Relaxed structures: Fd-3m Ge(110) on Pnma BaCu2Se2(100)

2 cells of Ge(110) on 1 of BaCu2Se2(100), with [1-10] along [010]; the film is strained by +4.4% and −5.0% in the plane and +1.1% along its normal. The learned potential PET-MAD placed the film on the substrate, for up to three pairs of terminations. DFT then relaxed up to 6 Å on each side of the interface, with the rest of the substrate held and the rest of the film rigid, and the same atoms of each slab alone.

The interface (Ba10Cu20Ge44H4Se20), relaxed in r2SCAN+rVV10:
98
Lattice="4.1754 0 0 0 10.7516 0 0 0 60.48" pbc="T T F"
Se 3.13 4.969 7.264
Ba 1.041 7.089 8.097
Ba 3.131 2.05 8.374
Se 1.044 10.358 8.829
Cu 3.12 4.954 9.693
Cu 3.131 9.573 9.894
Se 1.044 3.571 10.396
Se 3.131 7.217 10.716
Cu 1.043 1.117 10.981
Cu 1.039 5.888 11.29
Se 3.13 0.394 11.995
Ba 1.044 8.845 12.805
Ba 3.131 3.469 12.969
Se 1.044 5.796 13.751
Cu 3.131 0.466 14.525
Cu 3.131 6.573 14.741
Se 1.044 1.822 15.059
Se 3.131 8.93 15.471
Cu 1.044 4.179 15.788
Cu 1.044 10.286 16.004
Se 3.131 4.955 16.779
Ba 1.044 7.282 17.561
Ba 3.131 1.906 17.724
Se 1.044 10.331 18.506
Cu 3.131 4.91 19.281
Cu 3.131 9.554 19.497
Se 1.044 3.554 19.814
Se 3.131 7.198 20.226
Cu 1.044 1.197 20.543
Cu 1.044 5.842 20.759
Se 3.131 0.42 21.534
Ba 1.044 8.845 22.316
Ba 3.131 3.469 22.479
Se 1.044 5.796 23.261
Cu 3.131 0.466 24.036
Cu 3.131 6.573 24.252
Se 1.044 1.822 24.569
Se 3.131 8.93 24.981
Cu 1.012 4.152 25.278
Cu 1.039 10.3 25.578
Se 3.091 4.931 26.237
Ba 0.982 7.241 27.014
Ba 3.229 1.917 27.211
Se 1.171 10.354 28.085
Cu 2.97 4.923 28.694
Se 0.932 3.733 29.458
Se 2.933 7.162 29.688
Cu 3.613 10.667 29.71
Cu 1.596 1.438 29.922
Cu 0.844 8.454 30.01
Ge 2.719 0.531 31.824
Ge 0.814 4.655 31.767
Ge 2.895 5.981 31.839
Ge 0.676 9.897 31.815
Ge 2.845 1.945 33.767
Ge 0.759 3.253 33.805
Ge 2.779 7.364 33.883
Ge 0.677 8.671 33.876
Ge 2.819 0.61 35.833
Ge 0.717 4.633 35.837
Ge 2.801 5.939 35.857
Ge 0.729 10.032 35.879
Ge 2.809 1.954 37.873
Ge 0.722 3.271 37.874
Ge 2.809 7.33 37.873
Ge 0.722 8.646 37.874
Ge 2.809 0.583 39.896
Ge 0.721 4.642 39.896
Ge 2.809 5.958 39.896
Ge 0.721 10.018 39.896
Ge 2.809 1.954 41.918
Ge 0.722 3.271 41.918
Ge 2.809 7.33 41.918
Ge 0.722 8.646 41.918
Ge 2.809 0.583 43.941
Ge 0.721 4.642 43.94
Ge 2.809 5.958 43.941
Ge 0.721 10.018 43.94
Ge 2.809 1.954 45.963
Ge 0.722 3.271 45.963
Ge 2.809 7.33 45.963
Ge 0.722 8.646 45.963
Ge 2.81 0.585 47.984
Ge 0.723 4.642 47.983
Ge 2.81 5.961 47.984
Ge 0.723 10.018 47.983
Ge 2.81 1.952 50.008
Ge 0.723 3.28 50.009
Ge 2.81 7.328 50.008
Ge 0.723 8.655 50.009
Ge 2.81 0.581 52.02
Ge 0.722 4.655 52.021
Ge 2.81 5.957 52.02
Ge 0.722 10.031 52.021
H 2.809 1.54 53.226
H 0.728 3.694 53.224
H 2.809 6.916 53.226
H 0.728 9.069 53.224

The strained slab of Fd-3m Ge(110) alone (Ge44H4), relaxed in r2SCAN+rVV10:
48
Lattice="4.1754 0 0 0 10.7516 0 0 0 35.84" pbc="T T F"
Ge 2.797 6.364 7.034
Ge 0.708 9.621 7.037
Ge 2.798 0.037 7.832
Ge 0.712 5.195 7.83
Ge 2.791 1.942 9.358
Ge 0.703 3.292 9.358
Ge 2.78 7.301 9.38
Ge 0.692 8.681 9.381
Ge 2.789 0.601 11.438
Ge 0.7 4.63 11.439
Ge 2.787 5.966 11.434
Ge 0.7 10.017 11.434
Ge 2.788 1.957 13.469
Ge 0.701 3.274 13.469
Ge 2.788 7.333 13.469
Ge 0.701 8.649 13.469
Ge 2.788 0.586 15.491
Ge 0.7 4.645 15.491
Ge 2.788 5.962 15.491
Ge 0.7 10.021 15.491
Ge 2.788 1.957 17.513
Ge 0.701 3.274 17.514
Ge 2.788 7.333 17.513
Ge 0.701 8.649 17.514
Ge 2.788 0.586 19.536
Ge 0.7 4.645 19.535
Ge 2.788 5.962 19.536
Ge 0.7 10.021 19.535
Ge 2.788 1.957 21.558
Ge 0.701 3.274 21.558
Ge 2.788 7.333 21.558
Ge 0.701 8.649 21.558
Ge 2.789 0.588 23.579
Ge 0.702 4.645 23.578
Ge 2.789 5.964 23.579
Ge 0.702 10.021 23.578
Ge 2.789 1.955 25.603
Ge 0.702 3.283 25.605
Ge 2.789 7.331 25.603
Ge 0.702 8.659 25.605
Ge 2.789 0.584 27.615
Ge 0.701 4.659 27.616
Ge 2.789 5.96 27.615
Ge 0.701 10.034 27.616
H 2.788 1.543 28.821
H 0.707 3.697 28.819
H 2.788 6.919 28.821
H 0.707 9.073 28.819

The interface (Ba10Cu20Ge44H4Se20), relaxed in r2SCAN+rVV10:
98
Lattice="4.1754 0 0 0 10.7516 0 0 0 60.48" pbc="T T F"
Ba 3.128 3.75 7.153
Se 1.042 5.989 7.448
Cu 3.128 7.029 7.943
Cu 3.134 0.567 8.644
Se 1.043 1.842 8.698
Se 3.13 9.015 9.202
Cu 1.041 4.359 9.484
Cu 1.045 10.213 9.768
Se 3.13 4.92 10.554
Ba 1.041 7.297 11.224
Ba 3.131 1.909 11.593
Se 1.044 10.331 12.257
Cu 3.131 4.91 13.032
Cu 3.131 9.554 13.248
Se 1.044 3.554 13.565
Se 3.131 7.198 13.977
Cu 1.044 1.197 14.295
Cu 1.044 5.842 14.51
Se 3.131 0.42 15.285
Ba 1.044 8.845 16.067
Ba 3.131 3.469 16.23
Se 1.044 5.796 17.012
Cu 3.131 0.466 17.787
Cu 3.131 6.573 18.003
Se 1.044 1.822 18.32
Se 3.131 8.93 18.732
Cu 1.044 4.179 19.05
Cu 1.044 10.286 19.266
Se 3.131 4.955 20.04
Ba 1.044 7.282 20.822
Ba 3.131 1.906 20.986
Se 1.044 10.331 21.768
Cu 3.131 4.91 22.542
Cu 3.131 9.554 22.758
Se 1.044 3.554 23.076
Se 3.131 7.198 23.488
Cu 1.044 1.197 23.805
Cu 1.044 5.842 24.021
Se 3.132 0.434 24.743
Ba 1.044 8.88 25.462
Ba 3.132 3.449 25.809
Se 1.044 5.776 26.576
Cu 3.132 6.702 27.173
Cu 3.132 0.492 27.301
Se 1.044 1.739 27.734
Se 3.132 8.885 28.123
Cu 1.045 10.241 28.571
Cu 1.046 3.688 29.07
Se 3.133 4.629 29.81
Ba 1.045 7.205 30.153
Ge 1.046 10.517 30.917
Ge 3.133 9.332 31.866
Ge 1.045 2.033 31.956
Ge 3.133 3.41 31.983
Ge 1.046 6.569 33.621
Ge 3.133 5.138 33.818
Ge 3.133 10.439 34.056
Ge 1.046 1.015 34.163
Ge 3.133 3.814 35.919
Ge 1.046 7.656 35.862
Ge 1.046 2.496 36.038
Ge 3.133 9 36.003
Ge 1.046 1.032 37.986
Ge 3.133 5.091 37.986
Ge 1.046 6.407 37.986
Ge 3.133 10.467 37.986
Ge 1.045 2.403 40.008
Ge 3.134 3.72 40.008
Ge 1.045 7.779 40.008
Ge 3.134 9.095 40.008
Ge 1.046 1.032 42.03
Ge 3.133 5.091 42.03
Ge 1.046 6.407 42.03
Ge 3.133 10.467 42.03
Ge 1.045 2.403 44.052
Ge 3.134 3.72 44.053
Ge 1.045 7.779 44.052
Ge 3.134 9.095 44.053
Ge 1.046 1.032 46.075
Ge 3.133 5.091 46.075
Ge 1.046 6.407 46.075
Ge 3.133 10.467 46.075
Ge 1.047 2.404 48.095
Ge 3.134 3.722 48.096
Ge 1.047 7.779 48.095
Ge 3.134 9.098 48.096
Ge 1.047 1.041 50.121
Ge 3.135 5.089 50.12
Ge 1.047 6.417 50.121
Ge 3.135 10.465 50.12
Ge 1.047 2.417 52.133
Ge 3.134 3.718 52.132
Ge 1.047 7.792 52.133
Ge 3.134 9.094 52.132
H 1.052 1.455 53.336
H 3.134 4.677 53.338
H 1.052 6.831 53.336
H 3.134 10.053 53.338

The interface (Ba10Cu20Ge44H4Se20), relaxed in r2SCAN+rVV10:
98
Lattice="4.1754 0 0 0 10.7516 0 0 0 60.48" pbc="T T F"
Cu 3.131 0.571 7.241
Se 1.043 1.733 7.335
Cu 3.126 6.702 7.621
Se 3.131 8.948 7.803
Cu 1.044 3.889 8.303
Cu 1.043 10.225 8.392
Se 3.131 4.876 8.973
Ba 1.04 7.314 10.005
Ba 3.131 1.835 10.132
Se 1.044 10.33 10.913
Cu 3.128 4.884 11.652
Cu 3.131 9.554 11.857
Se 1.044 3.554 12.174
Se 3.131 7.198 12.586
Cu 1.044 1.197 12.904
Cu 1.044 5.842 13.12
Se 3.131 0.42 13.894
Ba 1.044 8.845 14.676
Ba 3.131 3.469 14.84
Se 1.044 5.796 15.622
Cu 3.131 0.466 16.396
Cu 3.131 6.573 16.612
Se 1.044 1.822 16.93
Se 3.131 8.93 17.342
Cu 1.044 4.179 17.659
Cu 1.044 10.286 17.875
Se 3.131 4.955 18.65
Ba 1.044 7.282 19.432
Ba 3.131 1.906 19.595
Se 1.044 10.331 20.377
Cu 3.131 4.91 21.152
Cu 3.131 9.554 21.368
Se 1.044 3.554 21.685
Se 3.131 7.198 22.097
Cu 1.044 1.197 22.414
Cu 1.044 5.842 22.63
Se 3.131 0.42 23.405
Ba 1.044 8.845 24.187
Ba 3.131 3.471 24.375
Se 1.043 5.805 25.082
Cu 3.13 0.428 25.913
Cu 3.131 6.557 26.13
Se 1.043 1.763 26.463
Se 3.133 8.902 26.879
Cu 1.043 4.161 27.127
Cu 1.046 10.199 27.426
Se 3.13 4.953 28.06
Ba 3.133 1.975 29.042
Ba 1.042 7.199 28.995
Se 1.046 10.569 29.904
Ge 1.024 4.429 31.465
Ge 3.127 7.82 31.637
Ge 1.039 9.207 31.936
Ge 3.11 3.265 32.277
Ge 1.035 0.045 33.801
Ge 3.122 1.392 33.816
Ge 1.042 5.38 33.843
Ge 3.128 6.746 33.823
Ge 1.037 9.423 35.846
Ge 3.124 2.696 35.903
Ge 1.036 4.015 35.866
Ge 3.125 8.078 35.87
Ge 1.037 0.006 37.898
Ge 3.125 1.323 37.898
Ge 1.037 5.382 37.898
Ge 3.125 6.698 37.898
Ge 3.125 2.694 39.92
Ge 1.037 4.01 39.92
Ge 3.125 8.07 39.92
Ge 1.037 9.386 39.92
Ge 1.037 0.006 41.942
Ge 3.125 1.323 41.942
Ge 1.037 5.382 41.942
Ge 3.125 6.698 41.942
Ge 3.125 2.694 43.964
Ge 1.037 4.01 43.965
Ge 3.125 8.07 43.964
Ge 1.037 9.386 43.965
Ge 1.037 0.006 45.987
Ge 3.125 1.323 45.987
Ge 1.037 5.382 45.987
Ge 3.125 6.698 45.987
Ge 3.126 2.694 48.007
Ge 1.038 4.013 48.008
Ge 3.126 8.07 48.007
Ge 1.038 9.388 48.008
Ge 1.038 0.004 50.032
Ge 3.126 1.332 50.033
Ge 1.038 5.38 50.032
Ge 3.126 6.707 50.033
Ge 3.126 2.707 52.045
Ge 1.038 4.009 52.044
Ge 3.126 8.083 52.045
Ge 1.038 9.385 52.044
H 3.131 1.746 53.248
H 1.037 4.968 53.25
H 3.131 7.121 53.248
H 1.037 10.344 53.25
